Relaxed surfaces of TbAlCa3Ti3O12 (Ia-3)

Miller indices refer to the conventional cell with roughly a = 12.7 Å. A slab's termination, or an adsorbate's site, needn't be the most stable one. Unless it was free, the lattice is the bulk crystal's, which may come from another functional.

A (100) slab (8 Al, 24 Ca, 96 O, 8 Tb and 24 Ti atoms), relaxed in r2SCAN with the first 64 atoms held:
160
Lattice="12.6527 0 0 0 12.6527 0 0 0 28.1099" pbc="T T F"
O 11.897 2.035 11.977
O 0.755 4.291 11.977
O 7.082 8.362 11.977
O 5.571 10.617 11.977
Tb 0 0 12.43
Tb 6.326 0 12.43
Ca 9.489 1.586 12.43
Ti 3.163 1.663 12.43
Ca 3.163 4.74 12.43
Ti 9.489 4.663 12.43
Tb 0 6.326 12.43
Tb 6.326 6.326 12.43
Ca 9.489 7.912 12.43
Ti 3.163 7.99 12.43
Ti 9.489 10.989 12.43
Ca 3.163 11.067 12.43
O 7.082 2.035 12.884
O 5.571 4.291 12.884
O 11.897 8.362 12.884
O 0.755 10.617 12.884
O 4.291 0.454 13.186
O 8.362 5.873 13.186
O 2.035 6.78 13.186
O 10.617 12.199 13.186
O 2.585 2.791 13.75
O 10.068 3.535 13.75
O 3.742 9.117 13.75
O 8.911 9.862 13.75
Ca 0 3.163 14.016
Ca 6.326 9.489 14.016
Ti 6.326 3.163 14.094
Ti 0 9.489 14.094
O 0.454 0.755 14.465
O 12.199 5.571 14.465
O 5.873 7.082 14.465
O 6.78 11.897 14.465
O 9.117 1.319 15.015
O 3.535 5.007 15.015
O 9.862 7.646 15.015
O 2.791 11.333 15.015
O 5.007 2.585 15.221
O 7.646 3.742 15.221
O 1.319 8.911 15.221
O 11.333 10.068 15.221
Ti 1.663 0 15.593
Ca 4.74 0 15.593
Ti 7.99 0 15.593
Ca 11.067 0 15.593
Al 3.163 3.163 15.593
Al 9.489 3.163 15.593
Ca 1.586 6.326 15.593
Ti 4.663 6.326 15.593
Ca 7.912 6.326 15.593
Ti 10.989 6.326 15.593
Al 3.163 9.489 15.593
Al 9.489 9.489 15.593
O 11.333 2.585 15.965
O 1.319 3.742 15.965
O 7.646 8.911 15.965
O 5.007 10.068 15.965
O 2.791 1.319 16.172
O 9.862 5.007 16.172
O 3.535 7.646 16.172
O 9.117 11.333 16.172
O 0.368 7.717 7.383
O 12.285 11.262 7.383
Ca 6.326 9.489 7.796
O 6.736 7.212 7.906
Ti 0 9.489 7.862
O 5.917 11.767 7.906
O 3.544 1.214 8.665
O 9.109 5.112 8.665
O 3.092 7.89 8.67
O 9.561 11.089 8.67
O 10.57 0.94 8.752
O 2.083 5.386 8.752
Ti 1.491 6.988 8.754
Ti 11.161 11.991 8.754
Ca 8.068 0.196 9.02
O 8.115 2.4 9.04
O 4.537 3.927 9.04
Ca 4.584 6.13 9.02
Ti 7.867 6.443 9.043
O 11.274 9.145 8.969
O 1.379 9.834 8.969
Ti 4.786 12.536 9.043
Ca 1.64 0.002 9.325
Ca 11.012 6.324 9.325
Al 3.239 2.835 9.407
Al 9.414 3.492 9.407
Al 3.161 9.466 9.525
Al 9.491 9.513 9.525
O 9.134 7.71 9.623
O 5.02 9.086 9.613
O 7.633 9.893 9.613
O 3.519 11.269 9.623
O 1.425 2.527 9.712
O 11.228 3.799 9.712
O 5.913 0.616 10.265
Ca 6.326 3.163 10.297
O 6.739 5.71 10.265
O 0.37 7.126 10.289
O 12.282 11.852 10.289
Ti 0 3.163 10.693
Ti 6.326 9.489 10.791
Ca 0 9.489 10.9
O 3.76 2.783 11.175
O 8.893 3.543 11.175
O 2.556 9.184 11.205
O 10.097 9.795 11.205
O 4.253 6.769 11.638
O 8.4 12.21 11.638
O 2.061 0.411 11.664
O 10.592 5.915 11.664
O 6.837 0.757 16.839
O 5.815 5.569 16.839
O 12.251 6.914 16.789
O 0.401 12.065 16.789
Ca 6.326 3.163 17.048
Ti 0 3.163 17.075
Ti 6.326 9.489 17.131
O 10.018 8.958 17.299
Ca 0 9.489 17.282
O 2.635 10.021 17.299
O 9.038 2.741 17.429
O 3.615 3.585 17.429
O 8.372 6.548 18.004
O 4.281 12.431 18.004
O 5.629 8.156 18.158
O 7.024 10.823 18.158
O 0.464 1.919 18.308
O 12.189 4.407 18.308
Ca 2.84 1.557 18.5
Ca 9.813 4.77 18.5
Ca 3.252 8.207 18.587
Ca 9.4 10.772 18.587
Ti 9.553 7.84 18.689
Ti 3.1 11.139 18.689
Tb 6.233 0.041 18.815
O 10.123 0.369 18.75
O 2.529 5.957 18.75
Tb 6.42 6.285 18.815
Tb 0.223 6.576 18.902
O 1.08 8.4 18.895
O 11.573 10.579 18.895
Tb 12.43 12.403 18.902
Ti 9.256 1.897 19.047
O 5.265 2.2 19.03
O 7.388 4.127 19.03
Ti 3.396 4.43 19.047
O 10.763 6.667 19.475
O 1.889 12.312 19.475
O 8.699 8.865 19.76
O 3.953 10.114 19.76
O 7.57 1.615 20.035
O 10.364 2.949 19.967
Ti 6.326 3.163 20.029
O 2.288 3.377 19.967
O 5.082 4.711 20.035
Ca 0 3.163 20.078

A (100) slab (8 Al, 24 Ca, 96 O, 8 Tb and 24 Ti atoms), relaxed in r2SCAN with the first 68 atoms held:
160
Lattice="12.6527 0 0 0 12.6527 0 0 0 28.7886" pbc="T T F"
Tb 0 0 11.981
Tb 6.326 0 11.981
Ca 9.489 1.586 11.981
Ti 3.163 1.663 11.981
Ca 3.163 4.74 11.981
Ti 9.489 4.663 11.981
Tb 0 6.326 11.981
Tb 6.326 6.326 11.981
Ca 9.489 7.912 11.981
Ti 3.163 7.99 11.981
Ti 9.489 10.989 11.981
Ca 3.163 11.067 11.981
O 7.082 2.035 12.435
O 5.571 4.291 12.435
O 11.897 8.362 12.435
O 0.755 10.617 12.435
O 4.291 0.454 12.737
O 8.362 5.873 12.737
O 2.035 6.78 12.737
O 10.617 12.199 12.737
O 2.585 2.791 13.3
O 10.068 3.535 13.3
O 3.742 9.117 13.3
O 8.911 9.862 13.3
Ca 0 3.163 13.567
Ti 6.326 3.163 13.644
Ti 0 9.489 13.644
Ca 6.326 9.489 13.567
O 0.454 0.755 14.016
O 12.199 5.571 14.016
O 5.873 7.082 14.016
O 6.78 11.897 14.016
O 9.117 1.319 14.566
O 3.535 5.007 14.566
O 9.862 7.646 14.566
O 2.791 11.333 14.566
O 5.007 2.585 14.772
O 7.646 3.742 14.772
O 1.319 8.911 14.772
O 11.333 10.068 14.772
Ti 1.663 0 15.144
Ca 4.74 0 15.144
Ti 7.99 0 15.144
Ca 11.067 0 15.144
Al 3.163 3.163 15.144
Al 9.489 3.163 15.144
Ca 1.586 6.326 15.144
Ti 4.663 6.326 15.144
Ca 7.912 6.326 15.144
Ti 10.989 6.326 15.144
Al 3.163 9.489 15.144
Al 9.489 9.489 15.144
O 11.333 2.585 15.516
O 1.319 3.742 15.516
O 7.646 8.911 15.516
O 5.007 10.068 15.516
O 2.791 1.319 15.723
O 9.862 5.007 15.723
O 3.535 7.646 15.723
O 9.117 11.333 15.723
O 6.78 0.755 16.272
O 5.873 5.571 16.272
O 12.199 7.082 16.272
O 0.454 11.897 16.272
Ti 0 3.163 16.644
Ti 6.326 9.489 16.644
Ca 6.326 3.163 16.721
Ca 0 9.489 16.721
O 12.225 0.233 7.448
O 0.428 6.093 7.448
O 6.754 6.56 7.448
O 5.899 12.419 7.448
O 3.593 1.622 8.238
O 9.06 4.704 8.238
O 2.733 7.949 8.238
O 9.919 11.03 8.238
Ti 4.701 0.141 8.584
Ti 7.952 6.186 8.584
Ti 1.626 6.467 8.584
Ti 11.027 12.512 8.584
Ca 1.502 0.229 8.691
Ca 11.15 6.097 8.691
Ca 4.824 6.556 8.691
Ca 7.829 12.423 8.691
O 9.753 1.421 8.861
O 2.9 4.905 8.861
O 9.226 7.748 8.861
O 3.426 11.231 8.861
Al 2.944 3.089 9.07
Al 9.709 3.238 9.07
Al 3.383 9.415 9.07
Al 9.27 9.564 9.07
O 1.29 2.471 9.195
O 11.363 3.855 9.195
O 5.036 8.798 9.195
O 7.616 10.181 9.195
O 5.905 0.782 9.873
O 6.748 5.544 9.873
O 0.422 7.109 9.873
O 12.231 11.87 9.873
Ti 0 3.163 10.26
Ti 6.326 9.489 10.26
Ca 6.326 3.163 10.535
Ca 0 9.489 10.535
O 3.783 2.9 10.663
O 8.87 3.426 10.663
O 2.543 9.227 10.663
O 10.109 9.752 10.663
O 2.061 0.472 11.152
O 10.592 5.854 11.152
O 4.266 6.798 11.152
O 8.387 12.181 11.152
O 11.832 2.022 11.392
O 0.821 4.304 11.392
O 7.147 8.348 11.392
O 5.505 10.631 11.392
O 9.037 2.663 16.845
O 3.616 3.663 16.845
O 9.942 8.99 16.845
O 2.71 9.989 16.845
O 10.798 0.243 17.439
O 1.854 6.084 17.439
O 8.181 6.569 17.439
O 4.472 12.41 17.439
O 0.554 1.91 17.843
O 12.098 4.416 17.843
O 5.772 8.236 17.843
O 6.881 10.743 17.843
Ti 9.683 1.486 18.132
Ca 3.056 1.731 18.082
Ca 9.597 4.595 18.082
Ti 2.97 4.841 18.132
Ti 9.296 7.812 18.132
Ca 3.271 8.057 18.082
Ca 9.382 10.922 18.082
Ti 3.356 11.167 18.132
O 5.265 2.319 18.527
O 7.388 4.007 18.527
O 1.061 8.645 18.527
O 11.591 10.333 18.527
Tb 6.353 0.334 18.61
Tb 6.299 5.992 18.61
Tb 12.626 6.661 18.61
Tb 0.027 12.318 18.61
O 8.508 0.26 18.74
O 4.145 6.066 18.74
O 10.471 6.586 18.74
O 2.181 12.393 18.74
O 10.536 2.511 19.327
O 2.116 3.815 19.327
O 8.443 8.838 19.327
O 4.21 10.141 19.327
Ca 0 3.163 19.648
Ca 6.326 9.489 19.648
Ti 6.326 3.163 19.847
Ti 0 9.489 19.847
O 6.762 1.556 20.49
O 5.891 4.77 20.49
O 12.217 7.883 20.49
O 0.436 11.096 20.49

A (110) slab (8 Al, 24 Ca, 96 O, 8 Tb and 24 Ti atoms), relaxed in r2SCAN with the first 102 atoms held:
160
Lattice="10.9575 0 0 -3.6525 10.3309 0 0 0 35.2855" pbc="T T F"
O 4.295 0.128 12.163
O -1.311 4.345 12.309
O -2.303 10.302 12.357
O 3.176 6.058 12.57
Ti -0.866 2.649 12.833
Ca 0.911 5.162 12.833
Ti 2.787 7.815 12.833
Ca 4.563 10.327 12.833
O 1.001 7.596 13.097
O 6.828 3.845 13.31
O 0.881 2.795 13.357
O 5.994 6.675 13.503
Ti 4.518 0.679 13.894
Ca 8.216 5.813 13.948
O 3.44 2.151 14.029
Ca 4.563 4.522 13.955
O -1.873 8.147 13.952
Ti -2.787 9.719 14.009
O 6.304 0.798 14.215
O 9.178 1.814 14.165
O 3.865 8.433 14.175
O 6.424 9.338 14.398
O 2.342 4.476 14.924
O -0.477 5.593 14.857
Al 1.826 2.583 15.07
Tb 7.305 2.583 15.07
Tb 0 7.748 15.07
Al 5.479 7.748 15.07
O 1.311 0.689 15.216
O 0.477 9.904 15.283
O 4.533 6.158 15.742
O 8.306 4.368 15.925
O 5.432 3.351 15.975
O 7.092 7.063 15.965
O 0.213 3.015 16.111
Ti 2.787 5.778 16.131
Ca 10.047 0.644 16.185
Ti -0.866 4.486 16.246
O 1.873 7.349 16.188
Ca 2.742 9.683 16.191
O 4.963 8.821 16.637
O 7.782 1.32 16.83
O 2.772 2.37 16.783
O -1.001 7.9 17.043
Ca 2.742 0.004 17.307
Ti 4.518 2.516 17.307
Ca 6.394 5.169 17.307
Ti 8.171 7.681 17.307
O -3.176 9.438 17.57
O 4.963 0.82 17.83
O 2.303 5.194 17.783
O -0.642 5.037 17.976
O 9.957 1.633 18.425
Ca 0.911 3.23 18.422
Ca 0.911 7.104 18.428
Ti 4.518 8.427 18.367
Ti 8.171 1.97 18.483
O 2.772 8.954 18.503
O 5.002 3.656 18.638
O 7.947 6.458 18.649
O 5.002 6.704 18.688
O 7.947 3.744 18.871
O 1.873 1.168 19.33
O 0.213 9.214 19.397
Tb 0 0 19.543
Al 5.479 0 19.543
Al -1.826 5.165 19.543
Tb 3.653 5.165 19.543
O 7.092 1.117 19.689
O 5.432 9.163 19.757
O -0.642 6.587 20.216
O 2.303 3.627 20.398
O -0.642 3.873 20.438
O 2.303 6.675 20.448
O 4.533 1.377 20.584
Ti -0.866 8.36 20.604
Ti 2.787 1.904 20.719
Ca 6.394 3.227 20.659
Ca 6.394 7.101 20.665
O -2.652 8.698 20.662
O 7.947 5.294 21.11
O 5.002 5.137 21.303
O 2.342 9.511 21.256
O 10.481 0.893 21.517
Ti -0.866 2.649 21.78
Ca 0.911 5.162 21.78
Ti 2.787 7.815 21.78
Ca 4.563 10.327 21.78
O 8.306 2.431 22.043
O 4.533 7.961 22.304
O -0.477 9.011 22.257
O 2.342 1.509 22.45
Ti 8.171 5.844 22.841
Ca 4.563 0.648 22.895
O 5.432 2.982 22.898
Ca -2.742 9.687 22.902
Ti 4.518 4.553 22.956
O 7.092 7.316 22.976
O 0.213 3.268 23.122
O 1.873 6.979 23.112
O -1.001 5.963 23.162
O 2.772 4.173 23.344
O 0.364 7.275 7.693
O 2.283 4.192 8.603
Ti 0.798 7.465 9.273
Ti 0.966 3.547 9.513
Ca 8.526 2.423 9.613
O -0.914 4.006 9.554
O 2.508 7.044 9.729
O 1.143 1.709 9.788
O 0.719 9.305 9.935
Tb 3.455 5.295 10.264
O 7.602 4.107 10.523
O -0.401 6.498 10.547
Tb 0.104 0.016 10.63
O 5.528 5.98 10.641
Al -1.724 5.242 10.732
O 6.51 1.493 10.893
Al 1.864 10.222 10.895
O 1.695 4.05 11.101
O 6.085 8.831 11.359
O 9.651 1.462 11.451
Ti 6.33 3.31 11.575
O 4.555 3.488 11.597
O 8.187 6.58 11.583
O 3.063 9.19 11.647
Ti 6.379 7.04 11.722
Ca 2.629 2.085 11.788
Ca -0.718 8.374 11.764
Al 1.912 2.53 23.804
Al 5.531 7.809 23.814
O 6.651 0.285 23.882
O 5.061 5.913 24.044
O 6.06 9.638 23.956
O 7.76 4.68 24.189
Tb -0.056 7.741 24.243
Tb 7.162 2.435 24.311
O 0.845 1.291 24.648
O 3.3 2.012 24.86
Ca -1.028 4.385 24.931
O -1.806 8.861 24.963
Ca 2.932 6.257 25.136
Ti 10.161 0.737 25.16
O 9.172 2.264 25.171
O 4.423 8.012 25.244
Ti 3.158 9.419 25.337
O 1.655 8.406 25.486
O -0.873 6.429 25.885
O 5.942 2.966 26.005
Ca 6.076 5.224 25.993
Ti 4.09 2.868 26.328
O 3.823 4.692 26.389
Ti -2.175 7.696 26.425
Ca 2.029 0.404 26.64
O 7.005 7.158 26.566
O 3.831 10.137 26.746
O 10.574 0.131 26.752
Ca 5.599 8.806 27.234
O 3.384 1.926 27.59
O -1.739 8.729 27.706

A (211) slab (8 Al, 24 Ca, 96 O, 8 Tb and 24 Ti atoms), relaxed in r2SCAN with the first 70 atoms held:
160
Lattice="10.9575 0 0 0 17.8936 0 0 0 27.0411" pbc="T T F"
O 5.994 1.567 11.35
O 2.303 12.515 11.35
O 5.002 14.275 11.379
O 2.652 5.592 11.473
Ti 6.439 3.297 11.744
O 1.873 9.852 11.654
O 7.092 16.999 11.738
Ti 0.866 5.534 11.811
Ca 6.394 12.299 11.776
Ca 0.911 14.535 11.779
O 7.092 9.987 11.991
O 1.873 16.775 12.024
O 6.424 7.234 12.211
O 1.001 1.973 12.271
Tb 0 0 12.423
Al 5.479 0 12.423
Ti 8.171 6.71 12.357
Tb 0 8.947 12.423
Al 5.479 8.947 12.423
Ti 8.171 15.657 12.357
Ti 2.787 2.237 12.49
Ti 2.787 11.183 12.49
O 4.533 10.66 12.636
O 9.957 15.92 12.575
O 9.084 1.118 12.823
O 3.865 7.906 12.855
Ti 10.092 12.36 13.036
O 3.865 0.895 13.108
Ca 10.047 3.358 13.067
Ca 4.563 5.595 13.071
Ti 4.518 14.596 13.102
O 9.084 8.042 13.192
O 8.306 12.302 13.373
O 5.956 3.618 13.467
O 8.654 5.378 13.496
O 4.963 16.327 13.497
O 0.642 5.146 13.585
O 2.772 14.461 13.629
O 3.01 3.579 13.713
O 10.481 10.707 13.686
O 5.432 13.207 13.838
O 0.213 13.566 13.889
O 6.424 0.672 14.013
O 7.782 15.393 14.113
O 1.001 8.092 14.208
O 2.342 11.707 14.186
Ti 2.787 7.771 14.327
O 5.994 9.093 14.317
Ti 8.171 1.061 14.394
Ca 8.216 10.062 14.362
Ca 2.742 16.772 14.358
O 0.477 17.68 14.579
O 3.01 6.04 14.878
Ca 4.563 2.237 15.002
O 8.654 2.713 14.977
Al 1.826 4.473 15.006
Tb 7.305 4.473 15.006
O 5.956 6.233 15.035
Ca 10.047 6.71 15.01
Ca 4.563 11.183 15.002
Al 1.826 13.42 15.006
Tb 7.305 13.42 15.006
Ca 10.047 15.657 15.01
O 0.642 2.907 15.134
O 3.176 9.16 15.433
Ti 6.439 7.886 15.618
Ca 6.394 16.778 15.65
Ti 0.866 1.176 15.685
Ca 0.911 10.068 15.653
O 8.616 17.748 15.695
O 10.572 16.561 7.567
Ti 0.146 4.77 7.871
O 0.084 6.49 7.953
Ca 0.824 14.689 8.063
O 1.662 3.951 8.497
O 9.568 4.05 8.57
O 1.749 12.788 8.552
Ti 9.64 16.621 9.017
O 7.866 17.027 9.002
O 2.923 9.895 9.09
O 4.16 6.682 9.18
O 7.636 8.81 9.308
Ti 4.631 10.017 9.25
Ca 9.816 7.674 9.367
O 9.928 14.719 9.44
O 2.447 0.371 9.463
O 5.086 11.711 9.564
O 2.462 15.291 9.63
Ca 4.469 1.333 9.693
Tb 3.468 4.777 9.661
Tb 3.467 13.247 9.751
Ca 0.981 2.122 9.875
Ca 6.211 6.99 9.907
Ca 0.949 11.179 9.894
O 8.137 11.914 9.917
Ca 6.264 15.763 10.069
O 10.28 0.108 10.16
Al 9.176 4.462 10.223
Al 9.071 13.385 10.283
Ti 8.132 10.111 10.447
O 8.525 6.099 10.521
O 9.946 9.705 10.478
Ti 2.819 16.863 10.495
O 5.017 8.914 10.604
Ca 8.172 0.872 10.724
O 3.165 2.721 10.728
O 5.525 4.449 10.685
Ca 2.877 7.939 10.699
O 4.635 17.256 10.741
O 10.773 4.248 10.976
O 8.212 3.274 11.09
O 0.405 7.154 11.091
O 7.803 14.315 11.113
O 10.43 12.741 11.201
O 8.288 8.206 15.742
O 6.866 11.321 15.666
O 2.626 0.831 15.784
O 9.356 13.661 15.822
O 1.218 15.084 15.842
O 0.724 5.552 16.03
O 3.384 13.222 15.966
O 0.776 12.328 16.123
O 8.864 5.221 16.216
O 4.006 16.278 16.277
O 2.879 3.894 16.379
O 9.776 10.499 16.439
O 6.152 14.608 16.415
O 5.407 0.705 16.503
O 6.015 3.35 16.542
Ti 4.345 14.573 16.856
Ca 10.186 3.685 16.957
Ca 4.442 5.596 16.976
O 5.391 7.815 17.033
Ti 10.032 12.56 17.045
O 10.656 1.294 17.082
Al 9.185 8.975 17.13
Al 9.321 0.177 17.322
O 10.533 7.806 17.299
O 10.066 16.457 17.365
Ti 6.991 11.033 17.521
Ti 0.879 6.434 17.605
Ti 0.653 15.474 17.605
Ti 6.251 1.787 17.693
O 2.518 7.103 17.684
Tb 3.657 9.122 17.701
O 2.004 10.379 17.712
O 5.143 10.84 17.679
Tb 3.5 0.149 17.838
O 8.289 12.291 17.887
O 7.959 1.051 17.977
O 7.768 9.487 18.025
Ca 2.276 12.536 17.997
Ti 2.447 3.693 18.212
O 0.147 13.714 18.186
O 1.844 16.528 18.305
O 2.337 1.921 18.433
O 0.82 4.777 18.476
O 3.804 14.208 18.463
O 3.827 4.503 18.834
O 5.109 1.365 18.934
